Relaxed structures from a DFT study of interstitial P in Ta2O5 (C2/c)

They can include metastable forms and reference structures, such as a clean host or a free molecule. Learned potentials proposed many of the starting structures, and made any amorphous part.

A periodic cell (O120PTa48, charge +5), relaxed in r2SCAN:
169
Lattice="-12.8228 0 -0.0563 -3.7247 7.3006 -10.7666 -3.7247 -7.3006 -10.7666" pbc="T T T"
O -17.826 -0.299 -20.9
O -7.786 0.508 -20.171
O -10.591 -0.354 -19.531
O -13.094 0.275 -19.009
O -15.999 -0.261 -18.722
O -12.067 -2.082 -18.173
O -18.498 0.369 -18.206
Ta -10.263 -1.167 -17.557
Ta -16.645 1.244 -17.616
Ta -6.735 -1.151 -17.466
O -8.48 -0.438 -17.506
O -14.882 1.955 -17.527
Ta -13.107 1.241 -17.438
O -17.627 -2.095 -16.911
O -17.652 2.801 -16.858
O -11.269 0.373 -16.84
O -7.346 -2.669 -16.336
O -13.767 -0.257 -16.321
O -7.367 2.116 -16.257
O -10.245 -2.13 -15.989
O -16.654 0.288 -16.018
O -10.205 2.699 -15.972
O -12.743 -2.767 -15.496
O -12.738 2.113 -15.485
O -6.309 -0.359 -15.45
Ta -17.306 -1.355 -15.165
Ta -17.244 3.74 -14.996
Ta -10.908 -3.659 -14.913
O -15.54 -1.955 -14.857
Ta -10.951 1.22 -14.879
O -9.132 -4.359 -14.839
Ta -7.37 -3.637 -14.785
Ta -13.751 -1.22 -14.756
O -9.157 0.462 -14.79
O -15.51 2.958 -14.848
Ta -13.748 3.703 -14.805
Ta -7.412 1.114 -14.69
O -5.511 -2.742 -14.151
O -11.923 -0.353 -14.154
O -11.901 4.538 -14.18
O -5.396 2.04 -14.145
O -14.414 5.18 -13.668
O -14.452 -4.566 -13.62
O -8.017 -2.163 -13.608
O -14.392 0.312 -13.644
O -7.919 2.652 -13.559
O -17.214 -5.051 -13.37
O -17.321 4.593 -13.362
O -10.918 -2.712 -13.315
O -16.981 -0.407 -13.252
O -10.93 2.178 -13.312
O -7.025 -4.537 -12.786
O -13.448 -2.071 -12.801
O -6.867 0.299 -12.795
O -13.422 2.845 -12.832
O -6.988 5.216 -12.779
Ta -5.217 1.452 -12.357
Ta -11.551 -6.114 -12.256
Ta -5.352 -3.771 -12.216
Ta -11.55 -1.224 -12.231
Ta -11.557 3.736 -12.236
O -9.782 4.419 -12.157
Ta -5.157 6.116 -12.189
O -9.805 -5.34 -12.126
O -9.785 -0.488 -12.115
Ta -14.335 1.354 -12.118
O -16.214 1.883 -12.125
Ta -14.444 6.116 -12.077
Ta -8.075 -6.145 -11.998
Ta -14.295 -3.691 -12.034
O -16.408 -2.501 -12.023
Ta -8.021 -1.237 -12.02
Ta -8.035 3.717 -12.034
P -16.562 -0.961 -11.873
O -12.631 -4.492 -11.503
O -12.662 0.33 -11.489
O -12.587 5.244 -11.496
O -6.236 -2.171 -11.438
O -6.126 2.764 -11.405
O -15.258 -0.485 -11.205
O -4.835 -0.177 -10.982
O -15.082 4.591 -10.976
O -15.222 -5.025 -10.938
O -8.701 -2.675 -10.888
O -8.653 2.184 -10.94
O -8.721 6.994 -10.924
O -11.609 2.712 -10.685
O -11.589 -7.004 -10.647
O -5.172 -4.604 -10.61
O -11.592 -2.159 -10.643
O -5.163 5.155 -10.611
O -14.126 2.025 -10.151
O -7.685 -5.214 -10.094
O -14.088 -2.746 -10.087
O -7.515 -0.283 -10.13
O -7.668 4.517 -10.099
Ta -12.206 1.184 -9.608
Ta -5.854 -6.128 -9.487
Ta -12.256 -3.625 -9.478
O -10.434 0.498 -9.494
Ta -12.268 6.093 -9.537
Ta -15.127 -6.068 -9.392
O -10.496 -4.38 -9.443
O -4.022 -1.921 -9.369
Ta -5.897 -1.323 -9.448
Ta -8.662 1.246 -9.356
O -4.059 2.932 -9.418
Ta -15.109 3.632 -9.4
Ta -5.814 3.704 -9.444
O -10.492 5.365 -9.45
Ta -8.735 -3.706 -9.34
Ta -8.721 6.044 -9.315
Ta -15.07 -1.331 -9.114
O -13.275 -5.178 -8.796
O -13.261 -0.349 -8.804
O -6.826 2.122 -8.77
O -13.264 4.515 -8.824
O -6.835 -2.799 -8.739
O -9.329 -2.145 -8.261
O -2.93 0.321 -8.266
O -2.95 -4.586 -8.176
O -9.345 2.706 -8.25
O -2.955 5.152 -8.238
O -5.787 -0.222 -8
O -12.212 2.119 -8
O -5.852 -5.151 -7.92
O -12.241 -2.659 -7.921
O -5.807 4.625 -7.872
O -14.742 2.788 -7.463
O -8.357 -4.505 -7.407
O -14.774 -2.081 -7.395
O -8.29 0.358 -7.443
Ta -12.87 3.593 -6.939
Ta -6.497 -3.677 -6.784
Ta -12.804 -1.09 -6.843
O -11.069 -0.407 -6.768
Ta -6.483 1.276 -6.832
O -11.133 4.38 -6.795
O -4.736 -2.935 -6.709
Ta -9.289 -1.18 -6.696
O -4.704 1.973 -6.737
Ta -9.371 3.668 -6.66
Ta -2.999 -3.716 -6.554
Ta -2.945 1.26 -6.648
O -7.508 -2.085 -6.089
O -13.903 0.378 -6.125
O -7.511 2.791 -6.082
O -10.039 -2.669 -5.614
O -3.582 -0.262 -5.555
O -10.03 2.178 -5.553
O -12.856 -2.083 -5.27
O -6.479 0.27 -5.284
O -12.914 2.723 -5.313
O -2.586 -2.778 -4.685
O -8.995 -0.324 -4.734
O -2.598 2.122 -4.706
Ta -7.135 -1.225 -4.17
Ta -13.567 1.232 -4.174
O -5.371 -1.933 -4.054
O -11.809 0.519 -4.087
Ta -3.6 -1.203 -3.966
Ta -10.017 1.196 -3.991
O -1.768 -0.301 -3.369
O -8.21 2.104 -3.395
O -4.295 0.274 -2.849
O -7.154 -0.271 -2.572
O -9.69 0.371 -2.042
O -12.486 -0.473 -1.396
O -2.464 0.351 -0.684

A periodic cell (O50PTa20, charge +5), relaxed in r2SCAN:
71
Lattice="6.4114 -7.3006 0.0282 -7.7548 -2.4335 5.341 -5.068 -7.3006 -5.3974" pbc="T T T"
Ta -0.878 -13.326 -4.159
Ta -3.563 -10.877 -4.088
O -5.748 -7.101 -4.134
Ta -3.956 -7.306 -3.763
O -1.767 -10.061 -3.421
O -1.883 -14.873 -3.339
O -4.215 -9.133 -3.022
O 2.118 -11.657 -2.822
O -0.917 -7.48 -2.673
O -7.156 -9.951 -2.581
O -0.78 -12.406 -2.545
O -3.316 -11.684 -2.092
O 3.152 -9.359 -1.986
O -3.418 -6.877 -2.017
Ta -1.347 -10.825 -1.548
Ta -7.853 -8.468 -1.511
Ta -4.147 -13.217 -1.432
Ta -1.457 -6.083 -1.399
O 0.283 -5.335 -1.354
O -5.987 -12.77 -1.264
O 0.383 -10.141 -1.294
O -6.047 -7.846 -1.329
Ta 2.077 -5.989 -1.264
Ta 2.128 -10.858 -0.991
Ta -4.363 -8.694 -1.026
O -8.806 -11.826 -0.801
O -2.533 -14.195 -0.653
O -2.442 -9.357 -0.747
O 3.89 -6.926 -0.723
O -2.464 -4.511 -0.667
O 1.452 -2.735 -0.293
O -4.933 -10.258 -0.198
O 1.423 -7.533 -0.177
O -4.957 -5.165 -0.225
O -7.837 -14.334 0.135
O -1.534 -11.803 0.07
O -7.846 -9.424 0.087
O -1.443 -7.048 0.141
O -1.421 -2.187 0.102
O -5.023 -15.227 0.437
O -10.298 -10.278 0.486
O -3.959 -7.719 0.622
O 2.4 -5.177 0.648
O -3.927 -2.726 0.701
O -4.188 -12.824 0.786
Ta -8.424 -10.942 1.124
Ta -8.228 -5.964 1.182
Ta -2.037 -8.579 1.26
O -6.619 -6.846 1.313
Ta -2.009 -3.651 1.267
O -6.72 -11.722 1.38
O -0.298 -9.287 1.374
Ta 1.434 -8.448 1.418
Ta -4.829 -6.079 1.414
O -0.254 -4.311 1.43
P -4.575 -14.203 1.464
Ta -5.039 -10.86 1.64
O -3.157 -10.077 1.973
O -9.6 -7.346 2.024
O -3.061 -5.222 1.968
O -5.639 -4.565 2.336
O -5.775 -9.361 2.434
O 0.696 -6.989 2.529
O -8.442 -5.009 2.733
O -2.106 -7.593 2.805
O -4.609 -6.94 3.325
O -4.61 -2.055 3.326
Ta -2.7 -6.091 3.94
Ta -5.573 -3.64 3.923
Ta -2.723 -10.866 3.961
O -0.933 -10.201 4.106

A periodic cell (O120PTa48, charge +5), relaxed in r2SCAN:
169
Lattice="-12.8228 0 -0.0563 -3.7247 7.3006 -10.7666 -3.7247 -7.3006 -10.7666" pbc="T T T"
O -8.113 0.206 -20.274
Ta -19.171 -0.085 -19.927
O -10.655 -0.337 -19.517
O -13.137 0.262 -19.049
O -16.132 -0.202 -18.844
O -12.071 -2.108 -18.176
O -18.631 0.434 -18.207
Ta -10.243 -1.228 -17.601
Ta -16.653 1.223 -17.578
O -14.898 1.924 -17.563
O -8.441 -0.548 -17.468
Ta -13.087 1.242 -17.506
Ta -6.755 -1.364 -17.115
O -17.68 -2.104 -16.877
O -11.26 0.339 -16.885
O -17.675 2.776 -16.866
O -13.786 -0.277 -16.41
O -7.423 -2.867 -16.294
O -7.346 2.178 -16.308
O -16.656 0.23 -16.06
O -10.244 -2.185 -16.019
O -10.203 2.714 -16.018
O -12.752 -2.79 -15.501
O -6.354 -0.381 -15.47
O -12.72 2.034 -15.535
Ta -10.869 1.198 -14.974
Ta -10.924 -3.675 -14.92
Ta -17.281 -1.292 -14.899
Ta -13.763 -1.218 -14.853
O -15.497 2.862 -14.856
Ta -17.223 3.62 -14.91
O -9.149 -4.407 -14.757
O -15.521 -1.987 -14.834
O -9.101 0.48 -14.842
Ta -13.71 3.576 -14.814
Ta -7.364 1.257 -14.682
Ta -7.392 -3.752 -14.561
O -11.909 -0.374 -14.197
O -5.484 2.09 -14.155
O -11.906 4.478 -14.202
O -5.495 -2.807 -14.12
O -14.444 5.089 -13.764
O -14.416 0.243 -13.69
O -14.468 -4.66 -13.649
O -7.995 -2.146 -13.638
O -8.014 2.723 -13.626
O -17.315 -5.157 -13.357
O -17.3 -0.286 -13.371
O -10.892 2.106 -13.366
O -17.289 4.621 -13.371
O -10.919 -2.704 -13.336
O -13.428 -2.09 -12.871
O -7.018 -4.539 -12.751
O -6.977 0.352 -12.809
O -13.401 2.738 -12.833
O -6.998 5.235 -12.785
Ta -11.583 -6.131 -12.272
Ta -11.479 -1.102 -12.344
Ta -11.555 3.604 -12.255
Ta -5.094 -3.661 -12.178
Ta -14.285 -3.593 -12.22
Ta -5.127 1.259 -12.214
O -16.17 1.914 -12.158
Ta -14.399 6.003 -12.19
Ta -5.155 6.12 -12.184
O -9.85 -5.357 -12.123
O -16.127 -3.064 -12.072
O -9.741 -0.474 -12.134
Ta -14.402 1.178 -12.11
O -9.79 4.35 -12.15
Ta -8.085 -6.109 -12.007
Ta -7.935 -1.196 -12.038
Ta -8.011 3.696 -12.024
O -6.146 -2.097 -11.473
O -12.551 0.349 -11.518
O -6.157 2.772 -11.468
O -12.549 5.17 -11.527
O -12.673 -4.535 -11.43
O -8.674 -2.703 -10.969
O -15.018 -0.344 -10.959
O -15.074 4.53 -10.995
O -8.669 2.16 -10.943
O -8.736 6.992 -10.948
O -11.582 -7.058 -10.668
O -11.658 -2.112 -10.721
O -11.569 2.679 -10.653
O -5.173 5.111 -10.65
O -5.156 -4.626 -10.603
O -5.13 0.283 -10.635
O -15.166 -5.492 -10.349
O -14.018 6.756 -10.257
O -7.724 -5.222 -10.111
O -7.645 -0.351 -10.114
O -14.086 2.048 -10.14
O -7.664 4.511 -10.109
O -14.34 -3.117 -10.003
Ta -11.98 -3.563 -9.597
Ta -12.184 1.171 -9.555
Ta -12.16 6.011 -9.585
Ta -5.974 -6.048 -9.519
Ta -5.791 -1.189 -9.525
Ta -5.803 3.614 -9.517
O -10.363 -4.416 -9.433
Ta -8.596 -3.568 -9.351
O -4.04 -1.926 -9.392
O -10.438 0.46 -9.447
Ta -8.662 1.209 -9.369
O -4.013 2.987 -9.366
Ta -15.011 3.556 -9.433
O -10.436 5.287 -9.409
P -14.726 -4.486 -9.323
Ta -8.664 6.041 -9.348
Ta -15.182 -1.025 -9.246
O -6.817 -2.78 -8.789
O -13.263 -0.363 -8.817
O -6.839 2.08 -8.774
O -13.257 4.505 -8.815
O -13.349 -4.939 -8.739
O -15.695 5.445 -8.39
O -9.373 -2.134 -8.286
O -9.364 2.686 -8.255
O -2.952 -4.367 -8.207
O -3.011 0.418 -8.236
O -12.183 -2.635 -8.031
O -12.276 2.139 -7.979
O -5.827 4.613 -7.962
O -5.803 -5.135 -7.928
O -5.818 -0.265 -7.936
O -8.318 -4.516 -7.427
O -14.755 -2.046 -7.438
O -8.334 0.332 -7.412
O -14.803 2.858 -7.431
Ta -12.896 3.644 -6.865
Ta -6.489 -3.635 -6.829
Ta -12.905 -1.177 -6.85
Ta -6.529 1.211 -6.819
O -11.144 4.378 -6.768
O -4.717 -2.888 -6.697
Ta -9.364 -1.205 -6.674
O -11.123 -0.483 -6.743
O -4.75 1.961 -6.694
Ta -9.371 3.645 -6.685
Ta -2.986 1.335 -6.545
Ta -2.966 -3.504 -6.398
O -7.504 -2.097 -6.105
O -13.931 0.36 -6.128
O -7.537 2.765 -6.076
O -10 -2.759 -5.619
O -10.044 2.143 -5.567
O -3.606 -0.265 -5.546
O -12.912 -2.192 -5.309
O -12.921 2.697 -5.283
O -6.514 0.25 -5.247
O -2.593 -2.739 -4.658
O -9.011 -0.386 -4.742
O -2.611 2.081 -4.682
Ta -7.146 -1.282 -4.161
Ta -13.551 1.185 -4.175
O -11.806 0.442 -4.079
O -5.374 -1.953 -4.042
Ta -10.022 1.131 -4.035
Ta -3.637 -1.14 -3.913
O -1.784 -0.331 -3.368
O -8.232 2.082 -3.39
O -4.355 0.328 -2.885
O -7.183 -0.299 -2.579
O -9.702 0.303 -2.072
O -12.436 -0.534 -1.316
O -2.519 0.343 -0.726

A periodic cell (O50PTa20, charge +5), relaxed in HSE06:
71
Lattice="6.4114 -7.3006 0.0282 -7.7548 -2.4335 5.341 -5.068 -7.3006 -5.3974" pbc="T T T"
Ta -0.806 -13.352 -4.124
Ta -3.712 -10.966 -3.978
O -5.435 -6.771 -4.046
Ta -3.677 -6.153 -3.941
O -1.8 -10.022 -3.371
O -1.799 -14.893 -3.323
O -4.296 -9.455 -2.839
O 2.176 -11.892 -2.746
O -0.68 -12.319 -2.575
O -7.195 -9.929 -2.477
O -0.453 -7.679 -2.414
O -3.301 -11.816 -2.025
O 3.091 -9.36 -1.985
O -3.144 -6.953 -2.048
Ta -1.496 -5.807 -1.586
Ta -1.638 -11.021 -1.516
Ta -7.758 -8.408 -1.36
O -6.059 -12.64 -1.332
Ta -4.257 -8.498 -1.276
O -6.015 -7.724 -1.296
Ta 2.21 -5.94 -1.303
O 0.317 -5.406 -1.312
Ta -4.331 -13.426 -1.197
Ta 2.154 -10.905 -1.221
O 0.164 -9.767 -1.221
P -0.028 -8.22 -1.032
O -2.441 -14.206 -0.655
O -8.843 -11.816 -0.713
O -2.499 -9.43 -0.68
O -2.492 -4.472 -0.669
O 3.85 -6.957 -0.631
O 1.276 -7.754 -0.369
O -1.127 -7.43 -0.217
O -5.052 -4.992 -0.173
O 1.43 -2.726 -0.159
O -4.964 -14.885 -0.122
O -4.96 -9.924 -0.126
O -7.912 -14.351 0.034
O -1.402 -11.809 0.14
O -7.873 -9.408 0.179
O -1.466 -2.129 0.184
O -3.785 -7.52 0.621
O -3.941 -12.467 0.658
O -10.372 -10.084 0.652
O 2.395 -5.236 0.693
O -3.95 -2.717 0.694
Ta -8.54 -11.053 1.02
Ta -8.464 -5.962 1.188
O -6.767 -11.665 1.3
Ta -2.178 -8.619 1.29
O -6.715 -6.72 1.313
O -0.392 -4.335 1.338
Ta -5.007 -10.941 1.392
O -0.299 -9.158 1.369
Ta -4.954 -6.015 1.371
Ta -2.146 -3.556 1.364
Ta 1.481 -8.582 1.715
O -3.124 -10.071 2.022
O -9.452 -7.66 1.978
O -3.13 -5.15 2.003
O -5.589 -9.429 2.538
O -5.623 -4.566 2.532
O 0.783 -6.974 2.554
O -2.075 -7.52 2.75
O -8.58 -5.134 2.824
O -4.617 -6.91 3.285
O -4.663 -2.074 3.391
Ta -2.713 -6.078 3.875
Ta -2.835 -10.954 3.981
O -1.062 -10.219 4.029
Ta -5.753 -3.661 4.114

A periodic cell (O50PTa20, charge +4, net moment 1 μB), relaxed in HSE06:
71
Lattice="6.4114 -7.3006 0.0282 -7.7548 -2.4335 5.341 -5.068 -7.3006 -5.3974" pbc="T T T"
Ta -0.783 -13.409 -4.079
Ta -3.616 -10.899 -3.998
O -5.39 -6.793 -4.021
Ta -3.575 -6.333 -3.866
O -1.775 -10.084 -3.361
O -1.767 -14.917 -3.345
O 1.964 -11.653 -3.114
O -4.257 -9.428 -2.872
O -7.207 -10.037 -2.609
O -0.809 -7.577 -2.62
O -0.811 -12.437 -2.524
O -3.309 -11.825 -2.07
O 3.115 -9.356 -1.959
O -3.344 -6.896 -2.018
Ta -7.828 -8.596 -1.489
Ta -1.399 -6.043 -1.472
Ta -4.116 -13.385 -1.382
Ta -1.44 -10.927 -1.424
O -6.091 -7.856 -1.353
O 0.336 -10.27 -1.295
O 0.347 -5.351 -1.328
Ta 2.13 -10.892 -1.213
Ta -4.321 -8.56 -1.244
Ta 2.127 -6.026 -1.214
O -6.017 -12.822 -0.935
O -2.563 -14.323 -0.665
O -8.887 -11.84 -0.728
O -2.456 -9.375 -0.704
O 4.025 -6.882 -0.656
O -2.462 -4.518 -0.742
O -4.956 -5.18 -0.282
O -4.957 -10.04 -0.164
O 1.445 -2.709 -0.183
O 1.511 -7.522 -0.087
O -5.131 -14.737 0.05
O -1.721 -11.936 0.111
O -7.816 -9.552 0.098
O -1.442 -7.003 0.104
O -1.453 -2.178 0.15
O -7.496 -14.103 0.362
O -10.342 -10.115 0.605
O -3.952 -7.657 0.639
O 2.58 -5.134 0.648
O -3.981 -2.793 0.586
P -6.001 -13.44 0.699
O -4.365 -12.628 0.764
Ta -8.494 -11.016 1.193
Ta -2.06 -8.461 1.2
Ta -2.064 -3.715 1.218
O -6.653 -11.937 1.281
O -0.323 -9.228 1.291
O -6.779 -6.78 1.286
Ta -8.515 -6.139 1.262
Ta -4.959 -6.096 1.32
Ta 1.445 -8.565 1.415
O -0.309 -4.382 1.377
Ta -4.862 -10.762 1.527
O -3.181 -5.209 1.906
O -3.129 -10.053 1.993
O -9.604 -7.662 1.98
O -5.653 -4.608 2.437
O -5.78 -9.475 2.538
O 0.723 -7.053 2.532
O -2.077 -7.554 2.804
O -8.585 -5.113 2.768
O -4.662 -6.99 3.279
O -4.626 -2.102 3.311
Ta -2.857 -6.077 3.825
Ta -2.748 -10.925 3.986
O -0.982 -10.253 4.038
Ta -5.628 -3.683 3.997

A periodic cell (O50PTa20, charge +3), relaxed in HSE06:
71
Lattice="6.4114 -7.3006 0.0282 -7.7548 -2.4335 5.341 -5.068 -7.3006 -5.3974" pbc="T T T"
Ta -0.844 -13.31 -4.186
O -5.659 -7.041 -4.14
Ta -3.608 -10.984 -3.899
Ta -3.987 -7.77 -3.848
O -1.841 -14.868 -3.375
O -1.797 -9.961 -3.345
O 2.154 -11.726 -2.914
O -7.177 -9.904 -2.667
O -4.358 -9.372 -2.744
O -0.762 -7.488 -2.671
O -0.805 -12.358 -2.615
O -3.306 -7.209 -2.057
O -3.294 -11.732 -2.046
O 3.167 -9.369 -1.97
Ta -1.378 -10.844 -1.482
Ta -7.827 -8.428 -1.485
Ta -1.445 -6.111 -1.454
O -6.069 -12.635 -1.401
O 0.287 -5.372 -1.381
Ta -4.286 -13.29 -1.283
O 0.386 -10.196 -1.347
O -6.053 -7.768 -1.318
Ta 2.093 -6.049 -1.339
Ta 2.144 -10.909 -1.154
Ta -4.374 -8.578 -0.936
O -2.447 -14.221 -0.694
O -8.911 -11.862 -0.74
O 3.903 -6.921 -0.703
O -2.472 -4.556 -0.723
O -2.457 -9.42 -0.614
O -4.953 -5.133 -0.185
O -5.015 -10.118 -0.127
O 1.432 -7.495 -0.144
O -4.961 -14.636 0.004
O -7.748 -9.502 0.006
O -7.834 -14.323 0.077
O -1.362 -11.853 0.081
O -1.454 -7.062 0.092
O -1.449 -2.178 0.075
O 1.324 -2.244 0.254
O -10.148 -9.991 0.478
O -3.869 -12.428 0.647
O 2.412 -5.092 0.62
O -3.946 -2.735 0.614
O -3.95 -7.633 0.717
Ta -8.393 -10.944 1.145
Ta -8.43 -5.951 1.163
Ta -2.096 -3.636 1.233
O -6.688 -11.728 1.335
Ta -2.023 -8.56 1.273
O -6.725 -6.783 1.314
O -0.303 -4.303 1.336
O -0.278 -9.225 1.381
Ta 1.477 -8.43 1.415
P -11.191 -7.771 1.431
Ta -4.972 -6.044 1.429
Ta -4.932 -11.034 1.524
O -9.673 -7.501 1.918
O -3.112 -10.037 2.022
O -3.133 -5.167 1.986
O -5.663 -9.455 2.471
O -5.672 -4.602 2.526
O 0.76 -7.003 2.594
O -2.089 -7.542 2.802
O -8.485 -5.038 2.75
O -4.63 -6.941 3.32
O -4.591 -2.066 3.303
Ta -2.731 -10.867 3.94
Ta -2.748 -6.072 3.888
Ta -5.54 -3.557 4.018
O -0.942 -10.182 4.106

A periodic cell (O50PTa20, charge +1), relaxed in HSE06:
71
Lattice="6.4114 -7.3006 0.0282 -7.7548 -2.4335 5.341 -5.068 -7.3006 -5.3974" pbc="T T T"
Ta -0.825 -13.477 -4.108
Ta -3.602 -10.926 -3.956
O -5.427 -6.847 -4.035
Ta -3.657 -6.199 -3.803
O -1.78 -10.058 -3.359
O -1.774 -14.918 -3.345
O -4.292 -9.467 -2.836
O -0.758 -12.387 -2.637
O -7.19 -9.965 -2.576
O -0.774 -7.515 -2.565
O 2.119 -12.095 -2.438
O -3.291 -11.828 -2.034
O 3.131 -9.393 -1.999
O -3.265 -7.019 -1.978
O -6.15 -12.597 -1.681
Ta -1.423 -10.938 -1.434
Ta -7.864 -8.501 -1.426
Ta -1.442 -6.03 -1.409
Ta -4.325 -13.321 -1.296
O 0.32 -10.214 -1.322
O -6.084 -7.813 -1.343
O 0.342 -5.371 -1.318
Ta -4.326 -8.549 -1.241
Ta 2.115 -6.061 -1.222
Ta 2.102 -10.898 -1.12
O -2.513 -14.26 -0.701
O -8.849 -11.835 -0.716
O -2.471 -9.416 -0.68
O 3.989 -6.916 -0.665
O -2.422 -4.495 -0.626
O -4.969 -15.117 -0.36
O -4.977 -10.028 -0.144
O 1.493 -7.536 -0.093
O 1.46 -2.682 -0.117
O -7.537 -14.309 -0.002
O -5.045 -5.062 -0.028
O -1.433 -11.938 0.097
O -7.863 -9.462 0.116
O -1.455 -7.03 0.115
O -1.446 -2.108 0.132
P -6.005 -14.06 0.444
O -10.35 -10.117 0.636
O -3.91 -12.467 0.658
O -3.982 -7.64 0.655
O 2.575 -5.15 0.654
O -3.937 -2.73 0.717
Ta -8.55 -10.938 1.247
Ta -2.136 -8.523 1.223
Ta -8.584 -6.085 1.211
Ta -2.05 -3.578 1.228
O -6.747 -11.648 1.334
O -0.353 -9.224 1.331
O -6.822 -6.844 1.304
O -0.298 -4.319 1.3
Ta -5.082 -6.144 1.41
Ta -4.985 -10.934 1.46
Ta 1.388 -8.519 1.474
O -3.16 -5.164 1.914
O -3.139 -10.066 2.002
O -9.625 -7.621 1.969
O -5.634 -9.444 2.544
O 0.781 -7.005 2.536
O -5.635 -4.648 2.592
O -2.152 -7.556 2.765
O -8.538 -5.13 2.777
O -4.617 -6.953 3.338
O -4.624 -2.083 3.336
Ta -2.845 -5.909 3.658
Ta -2.783 -10.921 3.896
O -1.013 -10.25 3.999
Ta -5.65 -3.616 4.105

A periodic cell (O50PTa20, net moment 1 μB), relaxed in HSE06:
71
Lattice="6.4114 -7.3006 0.0282 -7.7548 -2.4335 5.341 -5.068 -7.3006 -5.3974" pbc="T T T"
Ta -0.771 -13.315 -4.131
O -5.425 -6.786 -4.081
Ta -3.665 -10.981 -3.96
Ta -3.663 -6.11 -3.998
O -1.735 -14.912 -3.367
O -1.817 -10.044 -3.377
O -4.368 -9.46 -2.885
O 2.148 -11.923 -2.829
O -0.798 -12.365 -2.586
O -7.198 -9.995 -2.612
O -0.801 -7.584 -2.579
O -3.322 -6.958 -2.052
O -3.295 -11.759 -2.01
O 3.121 -9.398 -2.001
Ta -1.477 -10.798 -1.493
O 0.38 -10.234 -1.498
Ta -7.874 -8.524 -1.453
Ta -1.454 -6.097 -1.454
O -6.071 -12.696 -1.408
O -6.136 -7.764 -1.374
O 0.316 -5.398 -1.357
Ta -4.277 -13.336 -1.269
Ta 2.129 -10.933 -1.284
Ta -4.368 -8.473 -1.348
Ta 2.107 -6.069 -1.28
O -2.587 -9.306 -0.818
O -2.482 -14.296 -0.676
O -8.843 -11.841 -0.712
O 3.958 -6.956 -0.675
O -2.458 -4.543 -0.713
O -4.969 -14.859 -0.171
O -4.991 -9.987 -0.174
O 1.489 -7.566 -0.155
O -4.973 -5.112 -0.139
O 1.452 -2.7 -0.104
O -1.498 -12.048 0.018
O -7.851 -14.319 0.073
O -7.849 -9.462 0.115
O -1.475 -7.066 0.087
O -1.455 -2.179 0.096
O -10.366 -10.074 0.62
O -3.984 -7.654 0.634
O -3.941 -2.766 0.642
O -3.951 -12.506 0.668
O 2.447 -5.199 0.681
P -0.717 -10.71 0.924
Ta -2.156 -8.581 1.145
Ta -8.508 -10.979 1.19
Ta -8.572 -6.199 1.243
Ta -2.131 -3.663 1.227
O -6.752 -11.67 1.293
O -6.757 -6.769 1.325
O -0.357 -4.369 1.314
Ta -4.981 -10.948 1.381
Ta 1.596 -8.439 1.445
Ta -4.958 -6.126 1.392
O -0.237 -8.892 1.51
O -3.23 -10.068 2.009
O -9.55 -7.696 1.95
O -3.116 -5.221 1.963
O -5.69 -9.48 2.518
O 0.91 -6.92 2.554
O -5.535 -4.698 2.632
O -8.583 -5.148 2.743
O -2.176 -7.604 2.761
O -4.627 -6.994 3.329
O -4.609 -2.095 3.343
Ta -2.801 -10.925 3.926
Ta -2.754 -6.121 3.858
O -0.995 -10.303 3.978
Ta -5.605 -3.655 4.127

A periodic cell (O50PTa20, charge -1), relaxed in HSE06:
71
Lattice="6.4114 -7.3006 0.0282 -7.7548 -2.4335 5.341 -5.068 -7.3006 -5.3974" pbc="T T T"
Ta -0.768 -13.32 -4.122
O -5.418 -6.777 -4.084
Ta -3.647 -6.101 -4.009
Ta -3.647 -10.98 -3.943
O -1.729 -14.921 -3.372
O -1.814 -10.04 -3.377
O -4.367 -9.46 -2.881
O 2.178 -11.935 -2.836
O -0.784 -12.394 -2.557
O -7.204 -10.002 -2.616
O -0.799 -7.584 -2.586
O -3.318 -6.969 -2.054
O -3.288 -11.755 -2.007
O 3.119 -9.397 -1.993
O 0.439 -10.213 -1.654
Ta -1.407 -10.804 -1.462
Ta -7.874 -8.52 -1.457
O -6.065 -12.706 -1.419
O -6.129 -7.779 -1.377
Ta -1.461 -6.106 -1.449
Ta -4.26 -13.322 -1.275
Ta 2.124 -10.928 -1.293
Ta -4.352 -8.483 -1.336
Ta 2.1 -6.074 -1.278
O 0.313 -5.402 -1.337
O -2.582 -9.325 -0.809
O -2.476 -14.296 -0.675
O -8.85 -11.842 -0.719
O 3.959 -6.95 -0.662
O -2.441 -4.546 -0.71
O -4.963 -14.867 -0.188
O -4.99 -9.996 -0.172
O 1.508 -7.578 -0.158
O -4.97 -5.122 -0.16
O 1.457 -2.705 -0.099
O -7.86 -14.31 0.09
O -1.583 -12.021 0.05
O -7.855 -9.464 0.103
O -1.507 -7.075 0.081
O -1.453 -2.171 0.104
O -10.363 -10.077 0.614
O -4.014 -7.666 0.635
O -3.925 -2.78 0.625
O -3.993 -12.519 0.688
O 2.45 -5.202 0.692
P -0.713 -10.611 0.898
Ta -8.517 -10.987 1.187
Ta -2.162 -8.623 1.165
Ta -8.569 -6.162 1.249
Ta -2.124 -3.665 1.218
O -6.761 -11.666 1.254
O -6.759 -6.757 1.321
O -0.345 -4.363 1.323
Ta -4.992 -10.949 1.39
Ta 1.589 -8.464 1.441
Ta -4.958 -6.125 1.38
O -0.243 -8.782 1.502
O -9.539 -7.694 1.939
O -3.115 -5.228 1.961
O -3.302 -10.055 2.059
O -5.741 -9.484 2.526
O 0.946 -6.912 2.559
O -5.545 -4.701 2.624
O -2.186 -7.625 2.802
O -8.597 -5.156 2.778
O -4.639 -6.997 3.328
O -4.612 -2.102 3.337
Ta -2.799 -10.918 3.925
Ta -2.746 -6.142 3.854
O -0.993 -10.301 3.996
Ta -5.604 -3.668 4.122
